Relaxed structures: Al0.0625Ga0.9375As0.5625Sb0.4375/In0.4375Al0.1875Ga0.375As0.75Sb0.25 on InP(001)

Each layer is strained to the substrate's lattice, and an alloy is one quasirandom cell.

Bulk In0.4375Al0.1875Ga0.375As0.75Sb0.25, strained in its (001) plane (3 Al, 12 As, 6 Ga, 7 In and 4 Sb atoms), relaxed in r2SCAN+rVV10:
32
Lattice="8.3226 0 0 0 8.3226 0 0 0 12.0612" pbc="T T T"
Ga 4.245 4.189 0.708
Ga 8.226 4.214 0.725
In 0.006 8.267 0.807
Ga 4.171 8.29 0.79
As 6.221 4.253 2.134
Sb 2.093 4.162 2.211
As 6.125 8.234 2.236
As 2.212 0.006 2.318
Al 6.116 6.214 3.586
In 6.221 2.112 3.669
Ga 2.225 6.301 3.716
Ga 2.134 2.029 3.792
Sb 8.295 6.262 5.029
As 4.222 6.155 5.148
As 0.065 2.057 5.154
As 4.13 2.166 5.267
Ga 4.227 4.201 6.673
In 4.235 8.283 6.708
In 8.235 0.036 6.791
In 8.251 4.121 6.752
Sb 2.195 4.25 8.306
As 6.117 4.245 8.275
Sb 2.092 8.247 8.442
As 6.212 8.232 8.41
In 6.186 2.103 9.828
Al 6.198 6.216 9.814
In 2.116 2.134 10.05
Al 2.101 6.199 10.035
As 8.268 6.146 11.252
As 4.197 6.25 11.358
As 4.221 2.063 11.546
As 8.251 2.17 11.451

A superlattice of the two layers (6 Al, 33 As, 33 Ga, 9 In and 15 Sb atoms), relaxed in r2SCAN:
96
Lattice="8.3226 0 0 0 8.3226 0 0 0 35.5535" pbc="T T T"
Ga 4.22 4.141 0.647
Ga 4.17 0.026 0.705
Ga 8.251 4.089 0.718
Al 0.003 0.085 0.809
As 2.118 0.025 2.136
As 6.216 0.033 2.127
As 6.212 4.124 2.137
Sb 2.102 4.152 2.188
Ga 6.172 6.261 3.485
Ga 6.215 2.054 3.581
Ga 2.175 6.366 3.588
Ga 2.111 1.973 3.656
As 4.179 2.04 5.021
As 8.312 2.017 4.988
As 4.194 6.296 4.987
Sb 8.312 6.28 5.035
Ga 4.168 4.172 6.298
Ga 0.003 4.029 6.396
Ga 4.185 0.008 6.475
Ga 8.311 0.108 6.569
As 2.114 0.042 7.919
As 6.218 0.045 7.917
Sb 2.118 4.136 7.917
Sb 6.214 4.135 7.924
Ga 6.246 6.367 9.334
Ga 6.141 1.971 9.443
Ga 2.081 6.348 9.353
Ga 2.191 1.992 9.458
As 4.182 2.012 10.927
Sb 8.312 2.03 10.94
Sb 4.177 6.29 10.924
Sb 8.309 6.307 10.939
Ga 4.254 4.044 12.322
Ga 8.212 4.166 12.449
Ga 4.162 0.099 12.491
Al 0.006 0.011 12.627
As 2.123 0.05 13.947
As 6.203 0.032 13.918
Sb 2.123 4.134 13.852
As 6.183 4.132 13.877
Ga 6.113 6.25 15.248
Ga 6.225 2.075 15.344
Ga 2.23 6.319 15.304
Ga 2.088 2.031 15.435
Sb 0.003 6.201 16.681
As 4.183 2.053 16.783
As 8.293 2.119 16.76
As 4.177 6.276 16.798
Ga 4.216 4.144 18.119
Ga 4.166 0.026 18.243
Ga 8.257 4.095 18.212
In 0.017 0.059 18.395
As 6.201 4.205 19.574
Sb 2.113 4.118 19.71
As 6.093 8.268 19.742
As 2.244 0.046 19.844
Al 6.11 6.195 21.038
In 6.197 2.122 21.208
Ga 2.233 6.295 21.193
Ga 2.157 2.034 21.354
Sb 8.289 6.251 22.509
As 4.231 6.143 22.644
As 0.06 2.057 22.685
As 4.135 2.166 22.838
Ga 4.228 4.212 24.219
In 4.234 8.259 24.247
In 8.233 0.015 24.311
In 8.248 4.13 24.28
As 6.119 4.247 25.823
Sb 2.191 4.256 25.85
Sb 2.086 8.239 25.991
As 6.215 8.223 25.956
In 6.182 2.1 27.387
Al 6.194 6.21 27.375
In 2.116 2.137 27.606
Al 2.1 6.193 27.598
As 8.263 6.131 28.81
As 4.195 6.24 28.937
As 8.248 2.178 29.02
As 4.219 2.063 29.127
Ga 4.249 4.187 30.38
Ga 8.214 4.219 30.38
In 0.002 8.255 30.413
Ga 4.162 8.281 30.443
As 6.223 4.26 31.835
Sb 2.082 4.172 31.878
As 6.143 8.212 31.868
As 2.176 8.31 31.954
In 6.249 2.07 33.322
Al 6.122 6.242 33.297
Ga 2.091 2.014 33.421
Ga 2.198 6.308 33.403
As 4.108 2.066 34.849
As 4.198 6.255 34.847
Sb 8.296 6.271 34.81
As 0.067 2.049 34.876
